Relaxed point defects in Mg4Te3S (P-43m)

Each is one defect in a periodic cell, named by the atoms that it adds and removes. Nearby atoms may have rearranged, and its site needn't be the most stable one. Unless it was free, the lattice is the bulk crystal's, which may come from another functional.

Mg in place of one S atom (Mg25S5Te18, charge -4), relaxed in r2SCAN+rVV10:
48
Lattice="-6.2355 -6.2355 6.2355 -6.2355 6.2355 6.2355 -6.2355 0 -12.471" pbc="T T T"
Mg -7.539 1.385 -7.891
Mg -11.007 -1.499 -7.611
S -6.154 -0.05 -6.372
S -12.458 -0.012 -6.226
Te -9.157 2.91 -6.232
Te -9.395 -3.134 -6.109
Mg -11.695 -5.384 -5.446
Mg -7.637 -1.418 -4.905
Mg -4.813 1.378 -4.859
Mg -13.868 -1.492 -4.784
Mg -10.98 1.396 -4.791
Mg -13.597 4.894 -4.505
Te -12.338 -3.1 -3.189
Te -15.511 -0.032 -3.159
Te -6.267 -3.108 -3.095
Te -9.288 -0.039 -3.093
Te -3.104 0.112 -3.05
Te -12.414 2.875 -2.94
Mg -4.71 -1.497 -1.459
Mg -11.14 -1.378 -1.45
Mg -7.632 1.483 -1.508
Mg -10.92 4.747 -1.546
Mg -14.059 1.392 -1.303
Mg -17.02 -1.343 -1.161
S -6.191 0.015 -0.136
Te -9.412 -3.044 -0.006
Te -9.298 3.098 0.043
S -12.525 -0.007 0.108
Mg -7.719 -1.284 1.323
Mg -4.722 1.368 1.369
Mg -14.009 -1.45 1.511
Mg -11.073 1.469 1.461
Mg -7.681 4.769 1.607
Te -6.249 -2.889 2.945
Te -15.695 0.082 3.006
Te -12.415 -3.067 3.103
Te -9.373 0.066 3.119
Te -6.121 3.03 3.122
Te -3.185 -0.048 3.174
Mg -11.172 -1.244 4.817
Mg -14.046 1.399 4.777
Mg -7.645 1.467 4.826
Mg -7.389 -4.321 5.069
Mg -7.257 5.388 5.253
Te -9.534 -2.914 6.22
S -12.633 0.045 6.34
Te -9.359 3.047 6.327
Mg -11.091 1.391 7.773

Mg in place of one S atom (Mg25S5Te18, charge +3, atomic moments summing to 0.2 μB), relaxed in r2SCAN+rVV10:
48
Lattice="-6.2355 -6.2355 6.2355 -6.2355 6.2355 6.2355 -6.2355 0 -12.471" pbc="T T T"
Mg -10.592 4.36 -8.005
Mg -11.06 -1.435 -7.627
Mg -7.65 1.346 -7.631
Te -9.292 -3.145 -6.34
S -6.233 -0.134 -6.269
S -12.417 -0.028 -6.173
Te -9.222 3.034 -6.09
Mg -4.87 1.266 -4.882
Mg -13.832 -1.463 -4.784
Mg -7.639 -1.542 -4.797
Mg -10.937 1.331 -4.741
Mg -10.42 -4.296 -4.199
Mg -14.422 4.181 -4.221
Te -9.278 -0.123 -3.076
Te -15.498 0.025 -3.146
Te -3.05 0.085 -3.073
Te -12.488 -3.095 -2.979
Te -12.343 2.979 -3.039
Mg -4.764 -1.442 -1.496
Mg -7.658 1.431 -1.472
Mg -13.787 1.321 -1.36
Mg -10.967 4.685 -1.384
Mg -10.981 -1.439 -1.333
S -6.14 0.036 -0.091
S -12.381 -0.04 0.114
Te -9.292 3.038 0.067
Te -9.3 -3.149 0.16
Mg -7.479 -1.338 1.347
Mg -4.76 1.445 1.369
Mg -13.796 -1.461 1.512
Mg -10.949 1.386 1.53
Mg -7.695 4.754 1.502
Te -6.258 3.017 3.096
Te -12.281 -3.152 3.17
Mg -9.245 -3.196 3.194
Te -6.286 -3.15 3.167
Te -9.277 -0.169 3.19
Te -3.188 0.038 3.161
Te -12.434 3.058 3.15
Te -15.443 -0.107 3.28
Mg -13.826 1.43 4.902
Mg -7.605 1.358 4.863
Mg -7.313 -5.136 5.045
Mg -11.063 -1.385 5.015
Te -9.21 -3.193 6.167
Te -9.413 3.02 6.156
S -12.49 -0.018 6.377
Mg -11.039 1.416 7.724

Mg in place of one S atom (Mg25S5Te18, charge +1, atomic moments summing to 0.2 μB), relaxed in r2SCAN+rVV10:
48
Lattice="-6.2355 -6.2355 6.2355 -6.2355 6.2355 6.2355 -6.2355 0 -12.471" pbc="T T T"
Mg -7.661 1.347 -7.755
Mg -10.992 -1.506 -7.586
S -6.261 -0.162 -6.303
Te -9.298 -3.219 -6.238
S -12.391 -0.04 -6.167
Te -9.189 3.029 -6.183
Mg -10.895 -5.12 -4.942
Mg -4.894 1.241 -4.907
Mg -7.672 -1.566 -4.771
Mg -10.919 1.411 -4.75
Mg -13.781 -1.517 -4.735
Te -12.314 -3.319 -3.192
Te -12.442 3.153 -3.225
Te -15.488 -0.113 -3.078
Te -9.273 -0.07 -3.053
Te -3.107 0.064 -3.069
Mg -11.011 -1.536 -1.452
Mg -13.827 1.436 -1.499
Mg -10.953 4.667 -1.459
Mg -4.72 -1.477 -1.397
Mg -7.617 1.419 -1.408
Mg -17.126 -1.294 -1.112
S -12.399 -0.041 -0.015
S -6.106 0.045 0.027
Te -9.271 3.06 0.091
Te -9.304 -3.128 0.184
Mg -1.462 -1.365 1.317
Mg -7.408 -1.418 1.444
Mg -13.823 -1.456 1.462
Mg -10.969 1.349 1.47
Mg -4.755 1.523 1.56
Mg -7.64 4.747 1.582
Te -3.174 -0.089 3.124
Te -12.282 -3.136 3.175
Te -15.455 -0.069 3.22
Te -9.251 -0.149 3.183
Te -12.391 3.058 3.166
Mg -9.25 -3.256 3.277
Te -6.317 -3.281 3.322
Te -6.139 3.204 3.327
Mg -13.871 1.448 4.876
Mg -7.591 1.412 4.889
Mg -11.072 -1.317 5.026
Mg -7.444 -5.344 5.353
Te -9.291 -3.139 6.213
Te -9.373 3.021 6.28
S -12.5 0.04 6.409
Mg -10.96 1.391 7.839

Mg in place of one S atom (Mg25S5Te18, charge -1, atomic moments summing to 0.2 μB), relaxed in r2SCAN+rVV10:
48
Lattice="-6.2355 -6.2355 6.2355 -6.2355 6.2355 6.2355 -6.2355 0 -12.471" pbc="T T T"
Mg -7.489 -1.341 -10.548
Mg -7.651 1.377 -7.837
Mg -11.049 -1.545 -7.589
S -6.338 -0.146 -6.378
Te -9.502 -3.331 -6.156
S -12.441 -0.002 -6.218
Te -9.128 2.977 -6.168
Mg -11.316 -5.528 -5.068
Mg -5.045 1.464 -5.024
Mg -7.753 -1.58 -4.868
Mg -13.823 -1.513 -4.8
Mg -10.97 1.416 -4.797
Te -3.388 0.02 -3.411
Te -12.377 -3.294 -3.28
Te -15.437 0.033 -3.214
Te -9.326 -0.07 -3.139
Te -12.35 2.946 -2.944
Mg -11.114 -1.497 -1.542
Mg -4.749 -1.402 -1.455
Mg -7.664 1.448 -1.521
Mg -10.902 4.726 -1.402
Mg -13.935 1.395 -1.338
Mg -16.811 -1.32 -1.236
Te -9.429 -3.046 0.013
S -12.451 -0.054 0.043
S -6.216 0.056 -0.046
Te -9.231 3.068 0.075
Mg -7.716 -1.323 1.378
Mg -13.902 -1.429 1.542
Mg -11.012 1.431 1.455
Mg -4.841 1.496 1.457
Mg -7.628 4.855 1.509
Te -6.263 -2.997 2.996
Te -12.403 -3.086 3.143
Te -12.458 3.109 3.141
Te -15.568 0.016 3.177
Te -3.303 0.002 3.197
Te -9.308 0.079 3.185
Te -6.127 3.295 3.295
Mg -8.122 -4.476 4.392
Mg -11.088 -1.299 4.823
Mg -13.968 1.507 4.839
Mg -7.614 1.508 4.859
Mg -7.171 5.562 5.331
Te -9.482 -2.981 6.262
S -12.483 0.119 6.3
Te -9.193 3.299 6.327
Mg -10.964 1.509 7.707

Mg in place of one S atom (Mg25S5Te18, charge -3, atomic moments summing to 0.3 μB), relaxed in r2SCAN+rVV10:
48
Lattice="-6.2355 -6.2355 6.2355 -6.2355 6.2355 6.2355 -6.2355 0 -12.471" pbc="T T T"
Mg -7.41 -1.233 -10.53
Mg -7.535 1.342 -7.925
Mg -11.055 -1.52 -7.585
S -6.197 -0.097 -6.374
S -12.466 0.02 -6.23
Te -9.099 2.907 -6.247
Te -9.455 -3.212 -6.131
Mg -11.625 -5.503 -5.323
Mg -7.698 -1.472 -4.917
Mg -4.869 1.397 -4.911
Mg -13.855 -1.452 -4.783
Mg -10.968 1.435 -4.818
Te -12.356 -3.148 -3.255
Te -3.165 0.112 -3.15
Te -6.246 -3.088 -3.11
Te -9.296 -0.029 -3.126
Te -12.408 2.873 -2.94
Mg -11.138 -1.404 -1.516
Mg -4.724 -1.44 -1.459
Mg -7.648 1.469 -1.503
Mg -10.92 4.734 -1.539
Mg -14.034 1.375 -1.315
Mg -16.858 -1.275 -1.153
S -6.22 0.024 -0.079
Te -9.425 -3.042 -0.022
Te -9.283 3.1 0.043
S -12.501 -0.033 0.08
Mg -7.726 -1.334 1.366
Mg -4.807 1.449 1.413
Mg -11.064 1.464 1.442
Mg -13.973 -1.466 1.512
Mg -7.674 4.821 1.544
Te -6.276 -2.975 3.003
Te -12.404 -3.088 3.118
Te -15.633 0.055 3.055
Te -9.354 0.084 3.134
Te -3.32 0.009 3.225
Te -6.127 3.189 3.2
Mg -11.106 -1.3 4.811
Mg -14.015 1.449 4.771
Mg -7.646 1.507 4.828
Mg -7.617 -4.535 4.897
Mg -7.171 5.263 5.377
Te -9.478 -2.955 6.252
S -12.564 0.069 6.28
Te -9.288 3.187 6.341
Mg -11.055 1.459 7.701
Te -9.272 0.026 9.251

Mg in place of one Te atom (Mg25S6Te17, charge +4), relaxed in r2SCAN+rVV10:
48
Lattice="-6.2355 -6.2355 6.2355 -6.2355 6.2355 6.2355 -6.2355 0 -12.471" pbc="T T T"
Te -9.219 0.21 -9.396
Mg -7.922 0.872 -7.038
Te -9.194 3.233 -6.417
Te -9.275 -3.06 -6.329
S -12.441 -6.129 -6.17
S -6.076 -0.212 -6.053
Mg -10.665 -4.956 -4.987
Mg -10.987 1.574 -4.853
Mg -13.815 4.803 -4.765
Mg -4.716 1.379 -4.683
Mg -7.527 -1.682 -4.647
Te -9.344 -0.038 -3.312
Te -15.36 -0.146 -3.141
Te -6.202 3.068 -3.105
Te -12.384 3.152 -3.124
Te -3.029 -0.04 -3.02
Mg -7.681 1.365 -1.532
Mg -4.697 -1.535 -1.39
Mg -13.736 1.472 -1.432
Mg -10.902 4.665 -1.372
Mg -10.711 -1.119 -1.221
S -6.307 -0.151 -0.076
Te -9.426 -3.184 -0.042
S -12.367 0.067 0.076
Te -9.243 2.99 0.061
Mg -4.975 1.297 1.263
Mg -7.709 -1.572 1.443
Mg -7.708 4.866 1.367
Mg -13.763 -1.397 1.501
Mg -10.869 1.396 1.612
Te -6.049 3.255 2.974
Te -6.132 -3.131 3.096
Te -15.552 -0.042 3.163
Te -9.201 -0.108 3.3
Te -12.339 2.992 3.251
Mg -7.552 1.676 4.614
Mg -4.745 -1.398 4.688
Mg -7.6 -4.747 4.756
Mg -11.088 -1.491 4.815
Mg -13.875 1.416 4.837
S -6.057 0.228 6.002
S -12.409 -0.002 6.263
Te -9.216 3.067 6.317
Te -9.269 -3.163 6.36
Mg -8.107 -0.695 6.782
Mg -10.981 1.411 7.693
Mg -9.375 -3.077 9.287
Mg -11.123 -1.248 11.061

Mg in place of one Te atom (Mg25S6Te17, charge -2), relaxed in r2SCAN+rVV10:
48
Lattice="-6.2355 -6.2355 6.2355 -6.2355 6.2355 6.2355 -6.2355 0 -12.471" pbc="T T T"
Te -9.186 0.169 -9.366
Mg -10.943 -1.303 -7.71
Mg -6.9 1.701 -7.367
Te -9.267 3.025 -6.274
Te -9.402 -3.098 -6.227
S -6.053 -0.168 -5.987
Mg -11.205 -4.889 -4.867
Mg -10.946 1.503 -4.759
Mg -13.865 4.805 -4.796
Mg -7.744 -1.475 -4.715
Mg -4.626 1.446 -4.701
Mg -13.406 -0.985 -4.517
Mg -13.467 -3.699 -3.818
Te -9.516 -0.152 -3.054
Te -12.501 3.089 -3.085
Te -6.237 3.068 -3.102
Te -2.96 0.089 -2.961
Mg -11.877 -1.817 -1.926
Mg -4.769 -1.453 -1.508
Mg -7.755 1.344 -1.514
Mg -14.025 1.421 -1.442
Mg -11.01 4.75 -1.435
Te -9.504 -3.069 -0.144
S -6.262 -0.063 -0.062
S -12.579 -0.029 -0.051
Te -9.344 3.064 0.01
Mg -4.766 1.357 1.336
Mg -13.93 -1.481 1.416
Mg -7.788 -1.492 1.366
Mg -11.103 1.36 1.361
Mg -7.721 4.805 1.469
Te -6.271 3.008 2.973
Te -15.608 -0.028 3.088
Te -9.449 -0.048 3.114
Te -12.457 3.063 3.117
Te -6.292 -2.986 3.177
Mg -4.699 4.569 4.63
Mg -7.774 1.498 4.721
Mg -14.006 1.466 4.795
Mg -11.084 -1.48 4.879
Mg -7.48 -4.686 5.091
S -6.142 0.255 6.08
S -6.143 5.928 6.058
S -12.553 0.034 6.25
Te -9.4 3.135 6.265
Te -9.302 -2.998 6.408
Mg -11.172 1.535 7.705
Te -9.489 0.076 9.285

Mg in place of one Te atom (Mg25S6Te17, charge -4), relaxed in r2SCAN+rVV10:
48
Lattice="-6.2355 -6.2355 6.2355 -6.2355 6.2355 6.2355 -6.2355 0 -12.471" pbc="T T T"
Mg -7.324 -1.267 -10.476
Mg -6.946 1.243 -8.207
Mg -11.111 -1.51 -7.537
Te -8.979 3.01 -6.526
S -6.124 -0.079 -6.133
Te -9.453 -3.211 -6.046
Mg -10.674 1.522 -4.994
Mg -7.658 -1.476 -4.824
Mg -4.687 1.358 -4.757
Mg -11.413 -5.285 -4.464
Mg -13.159 -3.035 -4.321
Mg -13.2 -0.172 -4.158
Te -12.484 2.612 -3.159
Te -9.381 -0.129 -3.145
Te -6.186 3.014 -3.079
Te -2.985 0.119 -2.931
Mg -11.717 -1.787 -1.994
Mg -11.337 4.982 -1.909
Mg -7.79 1.394 -1.473
Mg -4.725 -1.427 -1.415
Mg -14.105 1.319 -1.294
Te -9.533 -3.099 -0.176
Te -9.489 3.191 -0.154
S -12.453 -0.068 -0.06
S -6.361 -0.09 -0.023
Mg -11.06 1.434 1.336
Mg -13.763 -1.567 1.357
Mg -7.851 -1.53 1.407
Mg -4.898 1.307 1.433
Mg -7.851 4.839 1.419
Te -15.322 -0.097 3.04
Te -6.405 3.061 2.962
Te -9.472 -0.011 3.14
Te -12.388 3.134 3.123
Te -6.445 -3.072 3.237
Te -3.258 -0.029 3.203
Mg -4.742 4.467 4.694
Mg -13.93 1.506 4.772
Mg -7.845 1.596 4.788
Mg -11.11 -1.481 4.908
Mg -7.353 -4.664 5.418
S -6.114 0.36 6.018
S -6.17 5.752 6.163
S -12.563 0.06 6.269
Te -9.488 -3.092 6.45
Te -9.385 3.203 6.43
Mg -11.199 1.57 7.746
Te -9.621 0.052 9.385

Mg in place of one Te atom (Mg25S6Te17, charge +1, atomic moments summing to 0.3 μB), relaxed in r2SCAN+rVV10:
48
Lattice="-6.2355 -6.2355 6.2355 -6.2355 6.2355 6.2355 -6.2355 0 -12.471" pbc="T T T"
Mg -7.602 -1.394 -11.01
Te -9.131 0.259 -9.328
Mg -10.842 -1.365 -7.732
Mg -6.949 1.778 -7.66
Te -9.258 3.147 -6.353
Te -9.298 -3.147 -6.296
S -12.323 0.03 -6.311
S -6.128 -0.029 -6.177
S -12.468 -6.068 -6.123
Mg -13.182 -1.762 -4.819
Mg -7.669 -1.465 -4.819
Mg -10.941 1.464 -4.827
Mg -4.715 1.432 -4.727
Mg -11.275 -4.332 -4.64
Te -15.354 -0.201 -3.176
Te -9.504 -0.187 -3.13
Te -3.02 0.006 -3.052
Te -12.406 3.122 -3.134
Te -6.293 3.1 -3.126
Mg -11.313 -1.794 -1.544
Mg -4.741 -1.54 -1.503
Mg -7.767 1.331 -1.527
Mg -13.802 1.411 -1.431
Mg -10.942 4.778 -1.429
Mg -17.236 -1.178 -1.245
S -6.268 -0.116 -0.094
Te -9.359 -3.16 -0.037
S -12.418 -0.068 -0.024
Te -9.265 3.088 0.011
Mg -4.858 1.278 1.288
Mg -7.665 -1.551 1.423
Mg -10.95 1.37 1.411
Mg -7.622 4.812 1.439
Mg -13.94 -1.336 1.466
Te -6.085 -3.118 3.116
Te -9.274 -0.057 3.135
Te -15.732 0.149 3.052
Te -12.429 3.056 3.059
Te -6.079 3.153 3.156
Mg -7.625 -4.701 4.826
Mg -11.031 -1.465 4.784
Mg -13.912 1.421 4.756
Mg -7.63 1.424 4.808
S -12.429 0.003 6.227
Te -9.268 3.123 6.273
Te -9.323 -3.081 6.368
Mg -10.916 1.364 7.669
Mg -9.391 -3.088 9.363

Mg in place of one Te atom (Mg25S6Te17, charge -1, atomic moments summing to 0.2 μB), relaxed in r2SCAN+rVV10:
48
Lattice="-6.2355 -6.2355 6.2355 -6.2355 6.2355 6.2355 -6.2355 0 -12.471" pbc="T T T"
Te -9.296 -0.149 -9.278
Mg -7.08 1.271 -7.988
Mg -10.979 4.692 -7.704
Te -8.947 3.13 -6.585
S -12.254 0.358 -6.385
S -6.143 -0.225 -6.229
Te -9.6 -3.198 -6.032
Mg -10.618 1.668 -5.025
Mg -4.789 1.405 -4.856
Mg -7.761 -1.514 -4.812
Mg -11.437 -4.932 -4.56
Mg -13.101 -0.132 -4.13
Mg -13.378 -2.933 -3.812
Te -9.366 0.015 -3.161
Te -12.482 2.861 -3.184
Te -3.114 0.031 -3.088
Mg -11.564 -1.49 -1.816
Mg -4.834 -1.475 -1.501
Mg -7.647 1.368 -1.47
Mg -10.986 4.533 -1.444
Mg -14.134 1.462 -1.282
Te -9.59 -3.075 -0.241
S -6.258 -0.093 0.007
S -12.525 0.069 0.016
Te -9.296 2.991 0.068
Mg -7.848 -1.531 1.344
Mg -13.835 -1.471 1.43
Mg -4.737 1.287 1.461
Mg -11.052 1.384 1.494
Mg -7.703 4.79 1.467
Te -6.199 3.084 3.032
Te -6.402 -3.086 3.146
Te -15.678 -0.175 3.072
Te -12.544 3.057 3.122
Te -12.398 -3.151 3.159
Te -9.394 -0.087 3.166
Mg -14.068 1.38 4.746
Mg -7.703 1.501 4.696
Mg -4.861 -1.478 4.856
Mg -7.666 -4.823 4.951
Mg -10.972 -1.528 4.966
S -12.559 -0.004 6.216
Te -9.454 3.049 6.186
S -6.275 5.988 6.211
Te -9.226 -3.128 6.52
Mg -11.205 1.499 7.684
Mg -7.742 4.624 7.676
Te -9.518 0.109 9.337

Mg in place of one Te atom (Mg25S6Te17, charge -3, atomic moments summing to 0.2 μB), relaxed in r2SCAN+rVV10:
48
Lattice="-6.2355 -6.2355 6.2355 -6.2355 6.2355 6.2355 -6.2355 0 -12.471" pbc="T T T"
Mg -7.384 -1.338 -10.569
Mg -7.112 0.963 -8.222
Mg -11.156 -1.561 -7.537
Te -8.96 3.058 -6.589
S -6.191 -0.16 -6.151
Te -9.585 -3.261 -5.989
Mg -10.638 1.556 -5.043
Mg -7.715 -1.555 -4.819
Mg -4.792 1.384 -4.847
Mg -11.468 -5.301 -4.325
Mg -13.163 -0.143 -4.133
Mg -13.202 -2.992 -3.879
Te -9.29 -0.022 -3.174
Te -12.477 2.605 -3.173
Te -3.106 0.035 -3.073
Mg -11.551 -1.413 -1.915
Mg -11.318 4.901 -1.896
Mg -7.722 1.451 -1.454
Mg -4.773 -1.447 -1.403
Mg -14.135 1.367 -1.272
Te -9.573 -3.087 -0.234
Te -9.465 3.186 -0.138
S -6.337 -0.063 -0.004
S -12.454 0.044 0.013
Mg -13.733 -1.557 1.355
Mg -7.874 -1.522 1.367
Mg -4.85 1.333 1.445
Mg -11.017 1.483 1.416
Mg -7.787 4.807 1.381
Te -15.349 -0.149 3.046
Te -6.316 3.115 2.993
Te -12.352 -3.173 3.178
Te -6.448 -3.109 3.16
Te -3.321 -0.147 3.191
Te -9.412 -0.008 3.155
Te -12.44 3.11 3.163
Mg -13.953 1.44 4.779
Mg -7.77 1.585 4.765
Mg -4.76 4.614 4.761
Mg -7.655 -4.851 4.993
Mg -10.968 -1.505 4.958
S -6.094 0.319 6.049
S -6.245 5.962 6.157
S -12.503 0.031 6.253
Te -9.33 3.218 6.38
Te -9.273 -3.144 6.509
Mg -11.141 1.568 7.696
Te -9.583 0.067 9.357

One interstitial Mg atom (Mg49S12Te36, charge +2), relaxed in r2SCAN+rVV10:
97
Lattice="6.2355 12.471 6.2355 6.2355 6.2355 -12.471 -6.2355 12.471 -6.2355" pbc="T T T"
Mg 1.291 20.028 -17.413
Te 0.019 15.63 -15.593
Mg 4.773 13.942 -13.93
Mg 1.425 17.29 -13.899
Te 3.128 21.86 -12.576
Te 3.13 9.368 -12.454
S 0.014 12.5 -12.465
Te 3.117 15.63 -12.48
S 0 18.737 -12.471
Mg 4.781 11.075 -11.047
Mg 1.447 13.944 -11.026
Mg 4.807 17.212 -10.976
Mg -1.451 17.276 -11.036
Mg 1.437 20.167 -11.046
Mg 4.827 23.542 -11.015
Te 3.141 6.272 -9.365
Te 6.338 9.386 -9.355
Te 3.165 18.773 -9.398
Te 6.243 21.842 -9.364
Te 3.137 24.967 -9.37
Te -0.016 9.373 -9.34
Te -3.13 12.507 -9.328
Te 3.123 12.487 -9.345
Te -0.008 15.618 -9.343
Te 6.256 15.555 -9.313
Mg 1.504 17.302 -7.759
Mg 4.789 7.693 -7.667
Mg 1.434 11.042 -7.685
Mg -1.432 13.928 -7.679
Mg 7.669 17.28 -7.66
Mg 4.813 20.188 -7.666
Mg 1.471 23.544 -7.673
Mg 7.682 23.515 -7.668
Mg 4.815 26.409 -7.684
Mg 4.71 13.986 -7.649
Mg 7.526 11.205 -7.524
Te 3.131 3.137 -6.254
Te 9.323 15.555 -6.258
S 0.096 18.812 -6.338
S 0.004 6.266 -6.222
Te -3.121 9.396 -6.216
Te 3.126 9.382 -6.242
S 0 12.502 -6.232
Te 3.074 15.661 -6.189
S 6.238 18.731 -6.225
Te 3.157 21.886 -6.241
S 6.133 12.577 -6.137
Te -3.123 15.621 -6.133
Mg -1.292 17.44 -4.946
Mg 1.443 7.708 -4.787
Mg -1.427 11.055 -4.808
Mg 1.427 13.931 -4.796
Mg 10.97 17.218 -4.798
Mg 4.797 17.309 -4.764
Mg 1.514 20.215 -4.809
Mg 7.672 20.183 -4.776
Mg 4.807 23.551 -4.769
Mg 4.712 11.066 -4.732
Mg 7.662 13.98 -4.718
Te 6.282 9.424 -3.161
Te 0.017 3.133 -3.108
Te -3.113 6.238 -3.112
Te 3.125 6.251 -3.112
Te -0.011 9.392 -3.115
Te 3.073 12.534 -3.068
Te -3.119 12.605 -3.118
Mg -3.117 15.618 -3.116
Te -0.107 15.624 -3.108
Te 6.227 15.651 -3.077
Te -3.119 18.62 -3.118
Te 3.1 18.732 -3.099
Te -0.023 21.79 -3.146
Mg 1.421 4.84 -1.455
Mg 4.821 7.75 -1.526
Mg 1.438 23.454 -1.5
Mg 1.494 10.975 -1.424
Mg 4.804 13.952 -1.421
Mg 1.454 17.306 -1.41
Mg 7.701 17.316 -1.429
Mg -1.422 20.155 -1.421
Mg 4.786 20.174 -1.421
Mg -1.294 13.789 -1.294
S -0.009 6.263 -0.007
Te 3.158 9.318 0.023
S 6.246 12.495 0.004
Te 3.105 15.608 0.008
S 0.013 18.735 0.014
S 0.084 12.397 0.086
Mg 1.425 7.686 1.426
Mg 4.812 11.043 1.435
Mg 7.697 13.948 1.437
Mg 4.801 17.28 1.446
Mg 1.494 13.929 1.495
Mg 1.468 20.178 1.467
Te 3.123 12.439 3.123
Mg 4.747 13.943 4.746
S 6.151 12.4 6.151
